Relaxed structures: R-3c Ga2O3(10-11) on P-3m1 Rb2PtC2(11-20)

2 cells of Ga2O3(10-11) on 1 of Rb2PtC2(11-20), with [1-210] along [0001]; the film is strained by +4.1% and −1.4% in the plane and −0.9% along its normal. The learned potential PET-MAD placed the film on the substrate, for up to three pairs of terminations. DFT then relaxed up to 6 Å on each side of the interface, with the rest of the substrate held and the rest of the film rigid, and the same atoms of each slab alone.

The interface (18 C, 36 Ga, 54 O, 9 Pt and 18 Rb atoms), relaxed in r2SCAN+rVV10:
135
Lattice="5.1905 0 0 0 9.2696 0 0 0 56" pbc="T T F"
Rb 1.69 2.854 7.262
Rb 3.572 6.457 7.266
Pt 0.026 0.022 7.557
C 3.253 0.053 7.561
C 1.99 9.259 7.559
Pt 0.022 4.643 9.793
C 1.987 4.631 9.825
C 3.25 4.661 9.823
Rb 3.745 1.613 10.082
Rb 1.456 7.68 10.075
Pt 0 0 12.627
C 1.96 0 12.627
C 3.23 0 12.627
Rb 1.467 3.09 12.627
Rb 3.723 6.18 12.627
Rb 3.723 1.545 15.303
Pt 0 4.635 15.303
C 1.96 4.635 15.303
C 3.23 4.635 15.303
Rb 1.467 7.725 15.303
Pt 0 0 17.979
C 1.96 0 17.979
C 3.23 0 17.979
Rb 1.467 3.09 17.979
Rb 3.723 6.18 17.979
Rb 3.723 1.545 20.654
Pt 0 4.635 20.654
C 1.96 4.635 20.654
C 3.23 4.635 20.654
Rb 1.467 7.725 20.654
Pt 0 0 23.33
C 1.96 0 23.33
C 3.23 0 23.33
Rb 1.467 3.09 23.33
Rb 3.723 6.18 23.33
Rb 3.601 1.699 25.883
Rb 1.596 7.648 25.949
Pt 0.083 4.645 26.043
C 2.043 4.631 26.056
C 3.312 4.675 26.056
C 2.814 0.11 28.445
C 1.551 0.103 28.464
Pt 4.778 0.142 28.538
Rb 4.082 6.256 28.837
Rb 1.52 3.042 28.979
O 2.39 6.805 30.839
Ga 4.401 0.551 30.897
O 5.069 4.719 30.86
O 2.548 0.568 31.291
O 0.273 2.04 31.391
Ga 1.461 5.357 31.447
O 2.492 3.832 31.903
Ga 1.876 8.196 31.916
Ga 4.402 3.492 32.14
O 5.175 8.516 32.062
Ga 1.85 1.966 32.51
O 1.014 6.362 33.018
O 3.608 1.985 33.151
Ga 4.501 7.203 33.339
O 2.89 8.431 33.575
O 0.196 3.919 33.697
Ga 4.388 0.699 34.162
O 1.049 1.205 34.212
Ga 1.689 5.093 34.25
O 3.548 5.916 34.342
O 5.157 8.192 34.884
O 2.547 3.617 35.013
Ga 4.309 4.234 35.209
Ga 1.811 8.878 35.159
O 3.335 0.941 35.708
O 0.704 5.651 35.746
Ga 1.778 2.322 36.101
Ga 4.361 6.931 36.174
O 5.158 3.059 36.47
O 2.563 7.694 36.47
O 1.005 0.618 36.911
O 3.6 5.253 36.911
Ga 4.39 1.329 37.258
Ga 1.795 5.964 37.258
O 2.798 2.67 37.71
O 0.203 7.305 37.71
Ga 4.391 4.012 38.157
Ga 1.795 8.646 38.157
O 3.602 0.092 38.509
O 1.007 4.727 38.509
O 5.157 2.282 38.944
O 2.562 6.916 38.944
Ga 1.771 2.994 39.297
Ga 4.366 7.629 39.297
O 3.364 4.337 39.742
O 0.769 8.972 39.742
Ga 4.368 1.043 40.195
Ga 1.772 5.678 40.195
O 2.563 1.755 40.543
O 5.158 6.39 40.543
O 1.005 3.949 40.984
O 3.6 8.584 40.984
Ga 1.795 0.025 41.331
Ga 4.39 4.66 41.331
O 0.203 1.366 41.783
O 2.798 6.001 41.783
Ga 1.795 2.708 42.23
Ga 4.391 7.343 42.23
O 3.602 3.423 42.583
O 1.007 8.058 42.583
O 2.562 0.978 43.017
O 5.157 5.612 43.017
Ga 4.366 1.691 43.37
Ga 1.771 6.325 43.37
O 0.732 3.056 43.748
O 3.327 7.691 43.748
Ga 4.373 4.413 44.303
Ga 1.778 9.048 44.303
O 5.183 0.469 44.625
O 2.588 5.104 44.625
O 3.62 2.724 45.113
O 1.025 7.359 45.113
Ga 1.783 3.419 45.239
Ga 4.378 8.053 45.239
O 2.923 0.14 45.847
O 0.328 4.775 45.847
Ga 4.424 1.528 46.476
O 1.001 2.279 46.492
Ga 1.829 6.162 46.476
O 3.596 6.914 46.492
O 2.788 4.623 47.376
O 0.193 9.257 47.376
Ga 2.069 0.21 47.569
Ga 4.665 4.844 47.569
O 3.094 1.785 47.96
Ga 1.821 3.135 48.043
O 0.499 6.42 47.96
Ga 4.416 7.77 48.043
O 0.256 3.67 48.727
O 2.851 8.305 48.727

The strained slab of R-3c Ga2O3(10-11) alone (36 Ga and 54 O atoms), relaxed in r2SCAN+rVV10:
90
Lattice="5.1905 0 0 0 9.2696 0 0 0 32" pbc="T T F"
O 2.877 0.365 7.014
O 0.281 5 7.015
Ga 4.441 0.898 7.703
Ga 1.845 5.533 7.703
O 0.523 2.249 7.784
O 3.118 6.883 7.784
Ga 4.69 3.825 8.172
Ga 2.095 8.46 8.172
O 2.813 4.044 8.364
O 0.218 8.679 8.365
O 3.62 1.753 9.254
Ga 1.853 2.507 9.269
O 1.024 6.388 9.254
Ga 4.448 7.142 9.269
O 0.349 3.893 9.896
O 2.944 8.528 9.896
Ga 4.397 0.613 10.509
Ga 1.802 5.249 10.508
O 1.046 1.306 10.631
O 3.642 5.941 10.63
O 2.606 3.564 11.121
O 0.01 8.198 11.121
Ga 4.392 4.25 11.436
Ga 1.797 8.885 11.436
O 3.349 0.986 11.998
O 0.755 5.62 11.998
Ga 1.793 2.325 12.371
Ga 4.389 6.96 12.371
O 5.177 3.075 12.729
O 2.582 7.709 12.729
O 1.024 0.634 13.169
O 3.62 5.269 13.169
Ga 4.41 1.345 13.516
Ga 1.814 5.98 13.516
O 2.817 2.686 13.968
O 0.222 7.321 13.968
Ga 4.41 4.027 14.415
Ga 1.815 8.662 14.415
O 3.621 0.108 14.768
O 1.026 4.743 14.768
O 5.176 2.297 15.202
O 2.581 6.932 15.202
Ga 1.79 3.01 15.555
Ga 4.385 7.645 15.555
O 3.384 4.353 16.001
O 0.788 8.988 16.001
Ga 4.387 1.059 16.453
Ga 1.792 5.693 16.453
O 2.582 1.771 16.802
O 5.177 6.405 16.802
O 1.024 3.965 17.242
O 3.62 8.6 17.242
Ga 1.814 0.041 17.589
Ga 4.41 4.676 17.589
O 0.222 1.382 18.042
O 2.817 6.017 18.042
Ga 1.815 2.724 18.489
Ga 4.41 7.358 18.489
O 3.621 3.439 18.841
O 1.026 8.073 18.841
O 2.581 0.994 19.276
O 5.176 5.628 19.276
Ga 4.385 1.706 19.628
Ga 1.79 6.341 19.628
O 0.751 3.072 20.007
O 3.346 7.707 20.007
Ga 4.393 4.429 20.561
Ga 1.797 9.063 20.561
O 0.012 0.485 20.883
O 2.607 5.12 20.883
O 3.639 2.74 21.372
O 1.044 7.375 21.372
Ga 1.802 3.435 21.497
Ga 4.397 8.069 21.497
O 2.942 0.156 22.106
O 0.347 4.791 22.106
Ga 4.443 1.543 22.734
Ga 1.848 6.178 22.734
O 1.02 2.295 22.75
O 3.615 6.93 22.75
O 0.212 0.004 23.635
O 2.808 4.639 23.635
Ga 2.089 0.226 23.827
Ga 4.684 4.86 23.827
O 3.114 1.801 24.219
O 0.518 6.436 24.219
Ga 1.84 3.151 24.301
Ga 4.436 7.786 24.301
O 0.275 3.686 24.986
O 2.87 8.321 24.986
